Relaxed structures: Fm-3m MgS(100) on P63/mmc Li3P(0001)

8 cells of MgS(100) on 7 of Li3P(0001), with [01-1] along [1-100]; the film is strained by +0.8% and −0.2% in the plane and +0.0% along its normal. The learned potential PET-MAD placed the film on the substrate, for up to three pairs of terminations. DFT then relaxed up to 6 Å on each side of the interface, with the rest of the substrate held and the rest of the film rigid, and the same atoms of each slab alone.

The interface (126 Li, 56 Mg, 42 P and 56 S atoms), relaxed in r2SCAN+rVV10:
280
Lattice="0 7.3111 0 -14.7737 -3.6555 0 0 0 53.76" pbc="T T F"
Li -12.662 -2.435 7.44
Li -10.551 1.22 7.44
Li -6.33 1.22 7.44
Li -2.109 1.22 7.44
Li -8.441 4.876 7.44
Li -4.22 4.876 7.44
Li 0.001 4.876 7.44
P -10.553 -1.218 8.574
P -6.332 -1.218 8.574
P -12.664 2.437 8.574
P -8.443 2.437 8.574
P -4.222 2.437 8.574
P -0.001 2.437 8.574
P -2.111 6.093 8.574
Li -12.664 0 8.687
Li -8.443 0 8.687
Li -4.221 0 8.687
Li 0 0 8.687
Li -10.553 3.655 8.687
Li -6.332 3.655 8.687
Li -2.111 3.655 8.687
Li -12.665 -2.437 9.863
Li -10.555 1.218 9.863
Li -6.333 1.218 9.863
Li -2.112 1.218 9.863
Li -8.444 4.874 9.863
Li -4.223 4.874 9.863
Li -0.002 4.874 9.863
Li -10.555 -1.218 11.099
Li -6.334 -1.218 11.099
Li -12.665 2.437 11.099
Li -8.444 2.437 11.099
Li -4.223 2.437 11.099
Li -0.002 2.437 11.099
Li -2.113 6.093 11.099
P -12.663 -2.437 12.337
Li -12.663 0 12.337
Li -8.442 0 12.337
Li -4.221 0 12.337
Li 0 0 12.337
P -10.553 1.219 12.337
P -6.332 1.219 12.337
P -2.111 1.219 12.337
Li -10.553 3.656 12.337
Li -6.332 3.656 12.337
Li -2.111 3.656 12.337
P -8.442 4.874 12.337
P -4.221 4.874 12.337
P 0 4.874 12.337
Li -10.553 -1.218 13.588
Li -6.332 -1.218 13.588
Li -12.663 2.437 13.588
Li -8.442 2.437 13.588
Li -4.221 2.437 13.588
Li 0 2.437 13.588
Li -2.111 6.093 13.588
Li -12.663 -2.437 14.853
Li -10.553 1.219 14.853
Li -6.332 1.219 14.853
Li -2.111 1.219 14.853
Li -8.442 4.874 14.853
Li -4.221 4.874 14.853
Li 0 4.874 14.853
P -10.553 -1.218 16.104
P -6.332 -1.218 16.104
Li -12.663 0 16.104
Li -8.442 0 16.104
Li -4.221 0 16.104
Li 0 0 16.104
P -12.663 2.437 16.104
P -8.442 2.437 16.104
P -4.221 2.437 16.104
P 0 2.437 16.104
Li -10.553 3.656 16.104
Li -6.332 3.656 16.104
Li -2.111 3.656 16.104
P -2.111 6.093 16.104
Li -12.663 -2.437 17.355
Li -10.553 1.219 17.355
Li -6.332 1.219 17.355
Li -2.111 1.219 17.355
Li -8.442 4.874 17.355
Li -4.221 4.874 17.355
Li 0 4.874 17.355
Li -10.553 -1.218 18.62
Li -6.332 -1.218 18.62
Li -12.663 2.437 18.62
Li -8.442 2.437 18.62
Li -4.221 2.437 18.62
Li 0 2.437 18.62
Li -2.111 6.093 18.62
P -12.663 -2.437 19.871
Li -12.663 0 19.871
Li -8.442 0 19.871
Li -4.221 0 19.871
Li 0 0 19.871
P -10.553 1.219 19.871
P -6.332 1.219 19.871
P -2.111 1.219 19.871
Li -10.553 3.656 19.871
Li -6.332 3.656 19.871
Li -2.111 3.656 19.871
P -8.442 4.874 19.871
P -4.221 4.874 19.871
P 0 4.874 19.871
Li -10.553 -1.218 21.122
Li -6.332 -1.218 21.122
Li -12.663 2.437 21.122
Li -8.442 2.437 21.122
Li -4.221 2.437 21.122
Li 0 2.437 21.122
Li -2.111 6.093 21.122
Li -12.663 -2.437 22.387
Li -10.553 1.219 22.387
Li -6.332 1.219 22.387
Li -2.111 1.219 22.387
Li -8.442 4.874 22.387
Li -4.221 4.874 22.387
Li 0 4.874 22.387
P -10.563 -1.218 23.634
P -6.341 -1.206 23.621
Li -12.667 0.002 23.616
Li -8.454 0.012 23.641
Li -4.224 0.003 23.612
P -12.659 2.444 23.636
P -4.211 2.436 23.635
P -8.431 2.45 23.621
Li -10.549 3.66 23.609
Li -6.32 3.667 23.637
Li -2.107 3.657 23.615
P -2.113 6.099 23.635
P 0 2.416 23.655
Li 0.001 7.297 23.653
Li -12.63 -2.418 24.916
Li -6.331 1.226 24.88
Li -2.14 1.235 24.915
Li -10.598 1.267 24.864
Li -0.002 4.782 24.857
Li -8.438 4.879 24.878
Li -4.178 4.915 24.863
Li -6.271 -1.191 26.102
Li -10.441 -1.145 26.109
Li -8.497 2.454 26.101
Li -4.321 2.496 26.113
Li -14.772 -1.372 26.183
Li -12.855 2.514 26.155
Li -1.93 6.168 26.151
Li -12.657 0.043 27.232
Li -2.117 3.695 27.225
Li -8.415 0.065 27.338
P -10.485 1.242 27.337
Li -10.54 3.709 27.337
Li -6.354 3.72 27.318
P -4.284 4.897 27.334
P -0.002 4.855 27.313
Li -4.231 0.049 27.37
P -6.272 1.266 27.441
P -8.496 4.924 27.429
P -12.7 -2.427 27.6
P -2.074 1.229 27.6
Li -14.772 3.558 27.977
Li -10.653 -1.051 28.518
Li -6.511 -1.096 28.528
Li -8.262 2.572 28.527
Li -4.123 2.614 28.52
Li -0.003 2.679 28.53
Li -12.304 2.486 28.571
Li -2.444 6.129 28.567
Mg -12.894 -2.576 30.477
Mg -1.895 1.08 30.47
S -3.664 -0.809 30.742
Mg -5.606 1.044 30.743
S -0.01 6.529 30.714
S -11.073 -0.787 30.824
S -7.359 -0.803 30.781
S -11.128 2.845 30.753
S -7.432 2.854 30.783
S -3.716 2.868 30.826
S -0.008 2.862 30.848
Mg -9.186 4.698 30.754
Mg -9.315 1.024 30.901
Mg -5.474 4.679 30.905
Mg -12.997 1.011 30.997
Mg -1.797 4.666 31.001
Mg -0.008 6.589 33.341
S -12.928 -2.616 33.386
Mg -11.095 -0.828 33.402
Mg -7.383 -0.798 33.38
Mg -3.675 -0.759 33.358
S -12.946 1.037 33.443
S -9.252 1.03 33.411
S -5.556 1.03 33.374
S -1.861 1.038 33.386
Mg -3.695 2.826 33.403
Mg -0.009 2.805 33.417
Mg -11.115 2.895 33.362
Mg -7.406 2.857 33.381
S -9.233 4.686 33.377
S -5.537 4.686 33.413
S -1.845 4.695 33.444
Mg -12.935 -2.622 35.992
S -11.088 -0.795 35.992
S -7.395 -0.795 35.992
S -3.701 -0.795 35.992
Mg -12.935 1.033 35.992
Mg -9.242 1.033 35.992
Mg -5.548 1.033 35.992
Mg -1.855 1.033 35.992
S -11.088 2.861 35.992
S -7.395 2.861 35.992
S -3.701 2.861 35.992
S -0.008 2.861 35.992
Mg -9.242 4.689 35.992
Mg -5.548 4.689 35.992
Mg -1.855 4.689 35.992
S -0.008 6.516 35.992
S -12.935 -2.622 38.583
Mg -11.088 -0.795 38.583
Mg -7.395 -0.795 38.583
Mg -3.701 -0.795 38.583
S -12.935 1.033 38.583
S -9.242 1.033 38.583
S -5.548 1.033 38.583
S -1.855 1.033 38.583
Mg -11.088 2.861 38.583
Mg -7.395 2.861 38.583
Mg -3.701 2.861 38.583
Mg -0.008 2.861 38.583
S -9.242 4.689 38.583
S -5.548 4.689 38.583
S -1.855 4.689 38.583
Mg -0.008 6.516 38.583
Mg -12.935 -2.622 41.174
S -11.088 -0.795 41.174
S -7.395 -0.795 41.174
S -3.701 -0.795 41.174
Mg -12.935 1.033 41.174
Mg -9.242 1.033 41.174
Mg -5.548 1.033 41.174
Mg -1.855 1.033 41.174
S -11.088 2.861 41.174
S -7.395 2.861 41.174
S -3.701 2.861 41.174
S -0.008 2.861 41.174
Mg -9.242 4.689 41.174
Mg -5.548 4.689 41.174
Mg -1.855 4.689 41.174
S -0.008 6.516 41.174
S -12.936 -2.626 43.733
S -12.936 1.03 43.733
S -9.242 1.03 43.733
S -5.549 1.03 43.733
S -1.855 1.03 43.733
S -9.242 4.685 43.733
S -5.549 4.685 43.733
S -1.855 4.685 43.733
Mg -11.088 -0.795 43.812
Mg -7.395 -0.795 43.812
Mg -3.701 -0.795 43.812
Mg -11.088 2.86 43.812
Mg -7.395 2.86 43.812
Mg -3.701 2.86 43.812
Mg -0.008 2.86 43.812
Mg -0.008 6.516 43.812
Mg -12.938 -2.623 46.237
Mg -12.938 1.032 46.237
Mg -9.244 1.032 46.237
Mg -5.551 1.032 46.237
Mg -1.857 1.032 46.237
Mg -9.244 4.688 46.237
Mg -5.551 4.688 46.237
Mg -1.857 4.688 46.237
S -11.09 -0.798 46.42
S -7.396 -0.798 46.42
S -3.703 -0.798 46.42
S -11.09 2.857 46.42
S -7.396 2.857 46.42
S -3.703 2.857 46.42
S -0.009 2.857 46.42
S -0.009 6.513 46.42

The strained slab of Fm-3m MgS(100) alone (56 Mg and 56 S atoms), relaxed in r2SCAN+rVV10:
112
Lattice="0 7.3111 0 -14.7737 -3.6555 0 0 0 28.8" pbc="T T F"
S -11.086 -0.784 6.547
S -7.393 -0.784 6.547
S -3.699 -0.784 6.547
S -11.086 2.871 6.547
S -7.393 2.871 6.547
S -3.699 2.871 6.547
S -0.006 2.871 6.547
S -0.006 6.527 6.547
Mg -12.933 -2.611 6.734
Mg -12.933 1.044 6.734
Mg -9.24 1.044 6.734
Mg -5.546 1.044 6.734
Mg -1.853 1.044 6.734
Mg -9.24 4.7 6.734
Mg -5.546 4.7 6.734
Mg -1.853 4.7 6.734
S -12.932 -2.61 9.235
Mg -11.085 -0.782 9.171
Mg -7.392 -0.782 9.171
Mg -3.698 -0.782 9.171
S -12.932 1.046 9.235
S -9.238 1.046 9.235
S -5.545 1.046 9.235
S -1.852 1.046 9.235
Mg -11.085 2.874 9.171
Mg -7.392 2.874 9.171
Mg -3.698 2.874 9.171
Mg -0.005 2.874 9.171
S -9.238 4.701 9.235
S -5.545 4.701 9.235
S -1.852 4.701 9.235
Mg -0.005 6.529 9.171
Mg -12.93 -2.606 11.809
S -11.084 -0.778 11.809
S -7.39 -0.778 11.809
S -3.697 -0.778 11.809
Mg -12.93 1.05 11.809
Mg -9.237 1.05 11.809
Mg -5.544 1.05 11.809
Mg -1.85 1.05 11.809
S -11.084 2.877 11.809
S -7.39 2.877 11.809
S -3.697 2.877 11.809
S -0.003 2.877 11.809
Mg -9.237 4.705 11.809
Mg -5.544 4.705 11.809
Mg -1.85 4.705 11.809
S -0.003 6.533 11.809
S -12.93 -2.606 14.4
Mg -11.084 -0.778 14.4
Mg -7.39 -0.778 14.4
Mg -3.697 -0.778 14.4
S -12.93 1.05 14.4
S -9.237 1.05 14.4
S -5.544 1.05 14.4
S -1.85 1.05 14.4
Mg -11.084 2.877 14.4
Mg -7.39 2.877 14.4
Mg -3.697 2.877 14.4
Mg -0.003 2.877 14.4
S -9.237 4.705 14.4
S -5.544 4.705 14.4
S -1.85 4.705 14.4
Mg -0.003 6.533 14.4
Mg -12.93 -2.606 16.991
S -11.084 -0.778 16.991
S -7.39 -0.778 16.991
S -3.697 -0.778 16.991
Mg -12.93 1.05 16.991
Mg -9.237 1.05 16.991
Mg -5.544 1.05 16.991
Mg -1.85 1.05 16.991
S -11.084 2.877 16.991
S -7.39 2.877 16.991
S -3.697 2.877 16.991
S -0.003 2.877 16.991
Mg -9.237 4.705 16.991
Mg -5.544 4.705 16.991
Mg -1.85 4.705 16.991
S -0.003 6.533 16.991
S -12.931 -2.609 19.55
Mg -11.084 -0.779 19.629
Mg -7.39 -0.779 19.629
Mg -3.697 -0.779 19.629
S -12.931 1.046 19.55
S -9.238 1.046 19.55
S -5.544 1.046 19.55
S -1.851 1.046 19.55
Mg -11.084 2.876 19.629
Mg -7.39 2.876 19.629
Mg -3.697 2.876 19.629
Mg -0.003 2.876 19.629
S -9.238 4.702 19.55
S -5.544 4.702 19.55
S -1.851 4.702 19.55
Mg -0.003 6.532 19.629
Mg -12.933 -2.607 22.054
Mg -12.933 1.049 22.054
Mg -9.24 1.049 22.054
Mg -5.546 1.049 22.054
Mg -1.853 1.049 22.054
Mg -9.24 4.704 22.054
Mg -5.546 4.704 22.054
Mg -1.853 4.704 22.054
S -11.085 -0.782 22.237
S -7.392 -0.782 22.237
S -3.698 -0.782 22.237
S -11.085 2.874 22.237
S -7.392 2.874 22.237
S -3.698 2.874 22.237
S -0.005 2.874 22.237
S -0.005 6.529 22.237
